Relaxed surfaces of Au3GaAl2 (P21/m)

Miller indices refer to the conventional cell with roughly a = 6.4 Å, b = 3.5 Å, c = 9.8 Å, beta = 100.5°. A slab's termination, or an adsorbate's site, needn't be the most stable one. Unless it was free, the lattice is the bulk crystal's, which may come from another functional.

A (11-1) slab with H added as an adsorbate (12 Al, 18 Au, 6 Ga and 1 H atoms), relaxed in RPBE with the first 22 atoms held:
37
Lattice="7.2957 0 0 -3.2573 10.1169 0 0 0 22.7018" pbc="T T F"
Ga -1.863 6.331 6.158
Al 2.346 7.127 6.289
Au -0.052 8.318 6.391
Au 4.239 8.884 6.403
Au 3.401 4.83 6.987
Al 1.946 9.891 7.099
Au 0.52 5.306 7.182
Al 2.105 0.436 7.293
Au -0.189 1.68 7.673
Au 4.085 2.009 7.8
Al 1.806 3.194 8.427
Ga 5.699 4.086 8.366
Al 0.621 7.566 8.818
Ga 4.023 6.674 8.878
Au -1.673 8.818 9.283
Au 2.594 9.099 9.559
Al 3.574 0.277 10.025
Au 1.868 5.484 9.951
Al 0.498 1.01 10.177
Au -1.053 5.92 10.251
Au 5.517 2.305 10.642
Au 2.488 2.585 10.919
Ga 4.129 4.637 11.182
Al 0.181 3.84 11.352
Al -0.947 8.07 11.998
Ga 2.241 7.299 12.145
Au 4.024 9.322 12.36
Au 1.015 9.716 12.54
Al 1.958 0.776 12.859
Al 6.141 1.496 13.092
Au 0.204 5.883 13.143
Au 4.654 6.37 13.173
Au 3.856 2.464 13.749
Au 0.842 2.977 13.765
Ga 2.663 4.896 13.996
Al 5.751 4.159 14.415
H 5.852 4.391 16.002

A (11-1) slab with H added as an adsorbate (12 Al, 18 Au, 6 Ga and 1 H atoms), relaxed in RPBE with the first 22 atoms held:
37
Lattice="7.2957 0 0 -3.2573 10.1169 0 0 0 22.7018" pbc="T T F"
Ga -1.863 6.331 6.158
Al 2.346 7.127 6.289
Au -0.052 8.318 6.391
Au 4.239 8.884 6.403
Au 3.401 4.83 6.987
Al 1.946 9.891 7.099
Au 0.52 5.306 7.182
Al 2.105 0.436 7.293
Au -0.189 1.68 7.673
Au 4.085 2.009 7.8
Al 1.806 3.194 8.427
Ga 5.699 4.086 8.366
Al 0.621 7.566 8.818
Ga 4.023 6.674 8.878
Au -1.673 8.818 9.283
Au 2.594 9.099 9.559
Al 3.574 0.277 10.025
Au 1.868 5.484 9.951
Al 0.498 1.01 10.177
Au -1.053 5.92 10.251
Au 5.517 2.305 10.642
Au 2.488 2.585 10.919
Ga 4.095 4.651 11.169
Al 0.2 3.844 11.3
Al -0.889 8.068 11.995
Ga 2.266 7.275 12.243
Au 4.054 9.297 12.31
Au 1.026 9.753 12.552
Al 1.952 0.794 12.851
Al 6.201 1.446 13.077
Au 4.644 6.379 13.095
Au 0.272 5.906 13.174
Au 0.893 3.031 13.742
Au 3.839 2.47 13.801
Al 5.752 4.138 13.912
Ga 2.691 4.935 14.361
H 2.871 5.509 15.837

A (11-1) slab with OH added as an adsorbate (12 Al, 18 Au, 6 Ga, 1 H and 1 O atoms), relaxed in RPBE with the first 22 atoms held:
38
Lattice="7.2957 0 0 -3.2573 10.1169 0 0 0 22.7018" pbc="T T F"
Ga -1.863 6.331 6.158
Al 2.346 7.127 6.289
Au -0.052 8.318 6.391
Au 4.239 8.884 6.403
Au 3.401 4.83 6.987
Al 1.946 9.891 7.099
Au 0.52 5.306 7.182
Al 2.105 0.436 7.293
Au -0.189 1.68 7.673
Au 4.085 2.009 7.8
Al 1.806 3.194 8.427
Ga 5.699 4.086 8.366
Al 0.621 7.566 8.818
Ga 4.023 6.674 8.878
Au -1.673 8.818 9.283
Au 2.594 9.099 9.559
Al 3.574 0.277 10.025
Au 1.868 5.484 9.951
Al 0.498 1.01 10.177
Au -1.053 5.92 10.251
Au 5.517 2.305 10.642
Au 2.488 2.585 10.919
Ga 4.129 4.639 11.168
Al 0.185 3.835 11.341
Al -0.945 8.083 11.996
Ga 2.209 7.316 12.147
Au 4.019 9.324 12.356
Au 1.001 9.738 12.551
Al 1.94 0.793 12.874
Al 6.151 1.494 13.088
Au 0.175 5.88 13.137
Au 4.629 6.396 13.139
Au 3.869 2.466 13.746
Au 0.826 2.996 13.762
Ga 2.654 4.896 13.95
Al 5.718 4.186 14.425
O 5.713 4.419 16.151
H -1.004 5.074 16.565

A (11-1) slab with OH added as an adsorbate (12 Al, 18 Au, 6 Ga, 1 H and 1 O atoms), relaxed in RPBE with the first 22 atoms held:
38
Lattice="7.2957 0 0 -3.2573 10.1169 0 0 0 22.7018" pbc="T T F"
Ga -1.863 6.331 6.158
Al 2.346 7.127 6.289
Au -0.052 8.318 6.391
Au 4.239 8.884 6.403
Au 3.401 4.83 6.987
Al 1.946 9.891 7.099
Au 0.52 5.306 7.182
Al 2.105 0.436 7.293
Au -0.189 1.68 7.673
Au 4.085 2.009 7.8
Al 1.806 3.194 8.427
Ga 5.699 4.086 8.366
Al 0.621 7.566 8.818
Ga 4.023 6.674 8.878
Au -1.673 8.818 9.283
Au 2.594 9.099 9.559
Al 3.574 0.277 10.025
Au 1.868 5.484 9.951
Al 0.498 1.01 10.177
Au -1.053 5.92 10.251
Au 5.517 2.305 10.642
Au 2.488 2.585 10.919
Ga 4.13 4.657 11.152
Al 0.207 3.864 11.301
Ga 2.25 7.412 12.126
Au 4.267 9.311 12.177
Au 1.094 9.844 12.458
Al 6.321 1.425 13.02
Au 4.678 6.473 13.073
Au 0.332 5.943 13.315
Al -0.782 8.242 13.296
Al 1.952 0.727 13.396
Au 3.947 2.421 13.715
Au 0.908 3.036 13.752
Al 5.776 4.178 13.846
Ga 2.775 4.91 13.925
O -1.119 9.457 14.754
H -0.396 9.628 15.382

A (11-1) slab (12 Al, 18 Au and 6 Ga atoms), relaxed in RPBE with the first 22 atoms held:
36
Lattice="7.2957 0 0 -3.2573 10.1169 0 0 0 22.7018" pbc="T T F"
Ga -1.863 6.331 6.158
Al 2.346 7.127 6.289
Au -0.052 8.318 6.391
Au 4.239 8.884 6.403
Au 3.401 4.83 6.987
Al 1.946 9.891 7.099
Au 0.52 5.306 7.182
Al 2.105 0.436 7.293
Au -0.189 1.68 7.673
Au 4.085 2.009 7.8
Al 1.806 3.194 8.427
Ga 5.699 4.086 8.366
Al 0.621 7.566 8.818
Ga 4.023 6.674 8.878
Au -1.673 8.818 9.283
Au 2.594 9.099 9.559
Al 3.574 0.277 10.025
Au 1.868 5.484 9.951
Al 0.498 1.01 10.177
Au -1.053 5.92 10.251
Au 5.517 2.305 10.642
Au 2.488 2.585 10.919
Ga 4.118 4.651 11.134
Al 0.203 3.834 11.322
Al -0.925 8.056 11.988
Ga 2.216 7.294 12.161
Au 4.038 9.271 12.326
Au 1.002 9.713 12.539
Al 1.933 0.769 12.848
Al 6.168 1.398 13.069
Au 4.615 6.414 13.14
Au 0.213 5.907 13.17
Au 3.843 2.362 13.814
Au 0.815 2.953 13.781
Al 5.693 4.125 13.884
Ga 2.656 4.855 13.958
